Relaxed surfaces of MgPdTe (F-43m)

Miller indices refer to the conventional cell with roughly a = 6.3 Å. A slab's termination, or an adsorbate's site, needn't be the most stable one. Unless it was free, the lattice is the bulk crystal's, which may come from another functional.

A (100) slab (6 Mg, 6 Pd and 6 Te atoms), relaxed in RPBE:
18
Lattice="6.4728 0 0 0 6.4728 0 0 0 24.0292" pbc="T T F"
Pd 1.618 4.855 7.766
Te 3.379 0.126 8.644
Te 6.33 3.11 8.644
Mg 6.415 0.042 8.961
Mg 3.294 3.195 8.961
Pd 1.618 1.618 10.411
Pd 4.855 4.855 10.452
Te 0.02 0 12.015
Mg 3.226 0 12.015
Mg 0.01 3.236 12.015
Te 3.216 3.236 12.015
Pd 4.855 1.618 13.577
Pd 1.618 4.855 13.619
Mg 3.294 3.278 15.068
Mg 6.415 6.431 15.068
Te 6.33 3.363 15.386
Te 3.379 6.346 15.386
Pd 1.618 1.618 16.263

A (100) slab with H added as an adsorbate (1 H, 6 Mg, 6 Pd and 6 Te atoms), relaxed in RPBE with the first 11 atoms held:
19
Lattice="6.4728 0 0 0 6.4728 0 0 0 24.0292" pbc="T T F"
Pd 1.618 4.855 6.516
Te 3.379 0.126 7.394
Te 6.33 3.11 7.394
Mg 6.415 0.042 7.711
Mg 3.294 3.195 7.711
Pd 1.618 1.618 9.161
Pd 4.855 4.855 9.202
Te 0.02 0 10.765
Mg 3.226 0 10.765
Mg 0.01 3.236 10.765
Te 3.216 3.236 10.765
Pd 4.883 1.708 12.321
Pd 1.633 4.8 12.372
Mg 6.328 6.34 13.812
Pd 2.54 0.778 13.893
Te 0.546 2.725 13.892
H 1.712 5.713 13.898
Mg 3.577 3.38 14.005
Te 4.187 5.749 15.368

A (100) slab with H added as an adsorbate (1 H, 6 Mg, 6 Pd and 6 Te atoms), relaxed in RPBE with the first 11 atoms held:
19
Lattice="6.4728 0 0 0 6.4728 0 0 0 24.0292" pbc="T T F"
Pd 1.618 4.855 6.516
Te 3.379 0.126 7.394
Te 6.33 3.11 7.394
Mg 6.415 0.042 7.711
Mg 3.294 3.195 7.711
Pd 1.618 1.618 9.161
Pd 4.855 4.855 9.202
Te 0.02 0 10.765
Mg 3.226 0 10.765
Mg 0.01 3.236 10.765
Te 3.216 3.236 10.765
Pd 4.876 1.603 12.316
Pd 1.599 4.869 12.38
Mg 3.165 3.143 13.86
Te 6.369 3.295 13.978
Te 3.295 6.412 13.969
Mg 6.199 6.22 14.198
Pd 1.446 1.446 15.128
H 0.268 0.397 15.913

A (100) slab (6 Mg, 6 Pd and 6 Te atoms), relaxed in RPBE with the first 11 atoms held:
18
Lattice="6.4728 0 0 0 6.4728 0 0 0 24.0292" pbc="T T F"
Pd 1.618 4.855 6.516
Te 3.379 0.126 7.394
Te 6.33 3.11 7.394
Mg 6.415 0.042 7.711
Mg 3.294 3.195 7.711
Pd 1.618 1.618 9.161
Pd 4.855 4.855 9.202
Te 0.02 0 10.765
Mg 3.226 0 10.765
Mg 0.01 3.236 10.765
Te 3.216 3.236 10.765
Pd 4.856 1.662 12.303
Pd 1.581 4.853 12.335
Pd 2.319 0.906 13.669
Mg 3.457 3.351 13.841
Mg 6.334 6.252 13.834
Te 0.381 2.846 13.905
Te 3.867 5.826 15.045
